Relaxed structures: Pnma Sr3SiO(100) on P4mm BaTiO3(110)

1 cell of Sr3SiO(100) on 3 of BaTiO3(110), with [001] along [1-11]; the film is strained by −1.7% and −3.2% in the plane and +1.8% along its normal. The learned potential PET-MAD placed the film on the substrate, for up to three pairs of terminations. DFT then relaxed up to 6 Å on each side of the interface, with the rest of the substrate held and the rest of the film rigid, and the same atoms of each slab alone.

The interface (21 Ba, 77 O, 14 Si, 42 Sr and 21 Ti atoms), relaxed in r2SCAN+rVV10:
175
Lattice="4.0379 5.6231 0 -8.0758 5.6231 0 0 0 60.48" pbc="T T F"
O -6.103 7.019 7.717
O -2.065 7.019 7.717
O 1.973 7.019 7.717
Ba -4.04 5.618 8.738
Ba -0.002 5.618 8.738
Ba -4.04 11.241 8.738
O -4.111 2.929 8.9
O -0.074 2.929 8.9
O -4.111 8.552 8.9
Ti -1.979 2.592 8.981
Ti -6.017 8.215 8.981
Ti -1.979 8.215 8.981
O -6.12 4.353 10.224
O -2.082 4.353 10.224
O 1.956 4.353 10.224
O -2.053 1.456 10.388
O -6.091 7.079 10.388
O -2.053 7.079 10.388
Ba 0.016 2.79 11.737
Ti -5.972 5.542 11.694
Ti -1.935 5.542 11.694
Ti 2.103 5.542 11.694
O -4.129 5.612 11.691
O -0.091 5.612 11.691
O 3.947 5.612 11.691
Ba -4.022 8.413 11.737
Ba 0.016 8.413 11.737
O -2.063 4.217 13.119
O 1.974 4.217 13.119
O -6.101 7.029 13.119
O -2.063 7.029 13.119
O 1.974 7.029 13.119
O -2.063 9.841 13.119
Ti -1.951 2.812 14.525
O -0.085 2.812 14.525
Ba -8.063 5.623 14.525
Ba -4.025 5.623 14.525
Ba 0.013 5.623 14.525
Ti -5.989 8.435 14.525
O -4.123 8.435 14.525
Ti -1.951 8.435 14.525
O -0.085 8.435 14.525
O -2.063 4.217 15.931
O 1.974 4.217 15.931
O -6.101 7.029 15.931
O -2.063 7.029 15.931
O 1.974 7.029 15.931
O -2.063 9.841 15.931
Ba -4.025 2.812 17.337
Ba 0.013 2.812 17.337
Ti -5.989 5.623 17.337
O -4.123 5.623 17.337
Ti -1.951 5.623 17.337
O -0.085 5.623 17.337
Ti 2.087 5.623 17.337
O 3.953 5.623 17.337
Ba -4.025 8.435 17.337
O -2.063 4.217 18.742
O 1.974 4.217 18.742
O -6.101 7.029 18.742
O -2.063 7.029 18.742
O 1.974 7.029 18.742
O -2.063 9.841 18.742
Ti -1.951 2.812 20.148
O -0.085 2.812 20.148
Ba -8.063 5.623 20.148
Ba -4.025 5.623 20.148
Ba 0.013 5.623 20.148
Ti -5.989 8.435 20.148
O -4.123 8.435 20.148
Ti -1.951 8.435 20.148
O -0.085 8.435 20.148
O -2.034 4.219 21.602
O -6.084 7.015 21.6
O -2.038 7.03 21.585
O -2.035 9.819 21.629
O 1.989 4.217 21.65
O 1.998 7.04 21.656
Ba -0.015 2.813 22.949
Ti -6.059 5.596 22.924
Ti -2.038 5.643 22.871
Ba -4.072 8.448 22.914
Ba -4.041 2.827 22.954
O -4.037 5.629 23.009
O -0.015 5.641 23.029
Ti 1.986 5.628 22.979
O 4.022 5.608 23.041
O -6.064 7.043 24.386
O -2.024 7.041 24.38
O -2 4.309 24.459
O -6.017 4.337 24.56
O 1.967 4.3 24.589
O 2.012 7.031 24.602
Ti -2.09 2.999 25.709
Ti -6.126 8.297 25.683
Ti -2.124 8.316 25.674
O -4.028 8.501 25.715
Ba -4.018 11.177 25.687
O -4.003 2.928 25.839
Ba -4.036 5.739 25.813
Ba -0.066 5.679 25.785
O 0.019 2.778 25.879
O -6.004 7.284 27.204
O -1.9 7.337 27.165
O -1.933 3.841 27.363
Sr -0.211 1.933 28.416
Sr -4.361 3.329 28.376
Sr -1.086 5.042 29.427
Sr -4.944 7.424 29.395
O 0.817 3.267 29.974
O -3.136 5.989 30.086
Si -2.891 10.413 30.129
Si 1.073 7.349 30.372
Sr 2.201 4.642 31.384
Sr -2.2 7.569 31.634
Sr -3.918 4.617 31.849
Sr -0.08 2.107 31.921
Sr 0.752 7.118 33.54
Si -5.117 7.42 33.501
Sr -2.953 10.464 33.541
O 2.941 5.98 33.599
O -1.115 8.772 33.614
Si -1.173 4.552 33.811
Sr 2.057 4.273 35.177
Sr -2.459 7.418 35.174
Sr -0.438 1.792 35.542
Sr -4.001 4.272 35.541
Si -3.161 10.179 37.01
Sr -0.882 4.9 37.101
O 0.915 3.181 37.166
O -3.122 5.989 37.166
Sr -5.364 7.085 37.232
Si 0.954 7.429 37.322
Sr 2.265 4.568 38.789
Sr -2.248 7.709 38.796
Sr -0.23 2.089 39.156
Sr -3.787 4.567 39.163
Si -5.103 7.43 40.625
Sr 0.693 7.085 40.722
Sr -6.937 4.901 40.846
O 2.935 5.99 40.783
O -1.104 8.805 40.785
Si -1.139 4.554 40.94
Sr 2.057 4.273 42.412
Sr -2.459 7.418 42.409
Sr -0.438 1.792 42.777
Sr -4.001 4.272 42.775
Si -3.161 10.179 44.245
Sr -0.882 4.9 44.336
O 0.915 3.181 44.401
O -3.122 5.989 44.401
Sr -5.364 7.085 44.467
Si 0.954 7.429 44.557
Sr 2.265 4.568 46.023
Sr -2.248 7.709 46.031
Sr -0.23 2.089 46.391
Sr -3.787 4.567 46.398
Si -5.117 7.409 47.778
Sr -6.951 4.891 48.026
O 2.945 5.99 47.997
Sr 0.718 7.127 48.045
O -1.113 8.823 47.995
Si -1.17 4.512 48.191
Sr 1.98 4.238 49.555
Sr -2.459 7.345 49.557
Sr -0.335 1.718 50.08
Sr -4.124 4.376 50.072
Si -3.187 10.149 51.311
Si 0.803 7.276 51.435
O 1.067 3.29 51.655
Sr -1.113 4.576 51.699
O -3.068 6.176 51.657
Sr -5.372 7.083 52.014
Sr 2.28 5.018 52.917
Sr -1.844 7.89 52.919

The strained slab of Pnma Sr3SiO(100) alone (14 O, 14 Si and 42 Sr atoms), relaxed in r2SCAN+rVV10:
70
Lattice="4.0379 5.6231 0 -8.0758 5.6231 0 0 0 38.4" pbc="T T F"
Sr -0.646 1.192 7.046
Sr -4.628 3.962 7.046
Sr -1.111 4.725 8.123
Sr -5.335 7.273 8.339
O 0.55 2.903 8.351
O -3.41 5.658 8.351
Si 0.785 7.338 8.631
Si -3.221 10.199 8.559
Sr 1.934 4.495 9.926
Sr -2.337 7.453 9.934
Sr -0.348 1.946 10.42
Sr -4.032 4.501 10.419
Si -5.284 7.335 11.78
O 2.709 5.846 11.985
Sr 0.513 6.981 11.976
O -1.311 8.643 11.988
Sr -3.141 10.334 11.957
Si -1.328 4.445 12.134
Sr 1.854 4.142 13.594
Sr -2.662 7.288 13.591
Sr -0.641 1.661 13.959
Sr -4.204 4.141 13.957
Si -3.364 10.048 15.427
Sr -1.085 4.77 15.518
O 0.712 3.051 15.583
O -3.325 5.859 15.583
Sr -5.567 6.955 15.649
Si 0.75 7.299 15.739
Sr 2.062 4.438 17.205
Sr -2.451 7.578 17.212
Sr -0.433 1.959 17.572
Sr -3.99 4.437 17.579
Si -5.306 7.3 19.041
Sr 0.49 6.955 19.138
O 2.732 5.86 19.2
O -1.307 8.674 19.201
Sr -3.102 10.393 19.262
Si -1.342 4.424 19.357
Sr 1.854 4.142 20.829
Sr -2.662 7.288 20.826
Sr -0.641 1.661 21.194
Sr -4.204 4.141 21.192
Si -3.364 10.048 22.662
O 0.712 3.051 22.818
Sr -1.085 4.77 22.753
O -3.325 5.859 22.818
Sr -5.567 6.955 22.884
Si 0.75 7.299 22.974
Sr 2.062 4.438 24.44
Sr -2.451 7.578 24.447
Sr -0.433 1.959 24.807
Sr -3.99 4.437 24.814
Si -5.32 7.279 26.194
O 2.742 5.86 26.414
O -1.316 8.693 26.411
Sr -3.116 10.384 26.442
Sr 0.515 6.997 26.461
Si -1.373 4.382 26.608
Sr 1.777 4.108 27.971
Sr -2.662 7.215 27.974
Sr -0.538 1.588 28.496
Sr -4.327 4.246 28.488
Si -3.39 10.019 29.728
Si 0.599 7.145 29.851
O 0.864 3.16 30.072
Sr -1.317 4.446 30.116
O -3.271 6.046 30.073
Sr -5.575 6.952 30.431
Sr 2.076 4.888 31.334
Sr -2.047 7.759 31.336
